Relaxed point defects in Gd2Pb2O7 (Fd-3m)

Each is one defect in a periodic cell, named by the atoms that it adds and removes. Nearby atoms may have rearranged, and its site needn't be the most stable one. Unless it was free, the lattice is the bulk crystal's, which may come from another functional.

One O vacancy (Gd16O55Pb16), relaxed in r2SCAN:
87
Lattice="0 10.7484 0 10.7484 0 0 10.7484 10.7484 -10.7484" pbc="T T T"
Gd 16.141 10.739 -10.73
Gd 18.827 13.459 -10.726
Gd 10.759 16.101 -10.746
Pb 16.165 16.114 -10.706
Pb 18.841 18.757 -10.698
O 20.19 20.151 -9.773
O 14.82 14.761 -9.711
O 12.138 17.474 -9.451
O 12.138 9.731 -9.45
O 9.747 12.023 -9.384
O 14.481 12.083 -9.428
O 17.485 12.09 -9.387
O 12.125 14.456 -9.443
O 15.129 17.47 -9.4
O 17.519 19.808 -9.353
O 17.551 15.175 -9.32
O 9.467 14.716 -9.188
O 19.941 17.5 -9.246
O 14.831 9.387 -9.064
Gd 10.879 8.21 -8.188
Gd 8.069 10.738 -8.054
Pb 13.494 10.753 -8.076
Pb 10.784 13.394 -8.094
Gd 13.433 16.102 -8.069
Gd 16.146 13.46 -8.044
Pb 16.173 18.757 -8.03
Pb 8.238 16.033 -7.884
O 12.071 12.02 -7.059
O 17.625 17.5 -6.93
O 12.463 9.403 -6.753
O 11.884 14.713 -6.783
O 14.782 6.981 -6.717
O 9.406 9.33 -6.717
O 17.098 9.402 -6.681
O 14.78 11.833 -6.718
O 9.406 12.442 -6.717
O 6.935 14.716 -6.656
O 14.782 14.791 -6.718
O 11.94 6.752 -6.507
O 6.739 12.023 -6.376
Pb 10.562 16.033 -5.561
Pb 13.386 8.008 -5.406
Gd 10.743 10.737 -5.38
Pb 16.066 10.753 -5.36
Gd 13.412 13.461 -5.392
Gd 5.377 16.101 -5.364
Pb 8.029 13.394 -5.339
Gd 7.935 8.21 -5.244
O 14.729 9.386 -4.372
O 9.616 6.752 -4.183
O 9.34 14.713 -4.239
O 12.002 4.43 -4.121
O 12.041 9.059 -4.082
O 9.064 12.02 -4.052
O 6.672 6.726 -3.984
O 14.431 6.72 -4.037
O 6.673 9.731 -3.985
O 4.329 12.081 -4.006
O 12.075 12.092 -4.048
O 6.68 14.456 -3.998
O 3.988 4.012 -3.726
O 9.37 9.403 -3.66
Pb 5.354 2.692 -2.668
Gd 10.73 2.713 -2.711
Gd 8.053 5.353 -2.689
Pb 13.389 5.366 -2.734
Gd 5.341 8.036 -2.654
Pb 10.717 8.008 -2.737
Gd 13.417 10.739 -2.706
Pb 8.047 10.753 -2.629
O 12.086 6.72 -1.692
O 6.695 12.083 -1.641
O 1.649 4.012 -1.387
O 11.751 9.386 -1.394
O 4.031 1.654 -1.343
O 6.412 4.013 -1.303
O 9.405 4.043 -1.341
O 4.03 6.358 -1.345
O 9.406 6.981 -1.341
O 4.031 9.414 -1.344
O 7.059 9.387 -1.292
O 9.405 11.833 -1.343
O 1.368 1.333 -1.045
O 6.723 6.721 -0.993
Pb 10.763 10.753 -0.057
Pb 2.707 2.692 -0.021
Gd 2.721 8.036 -0.034
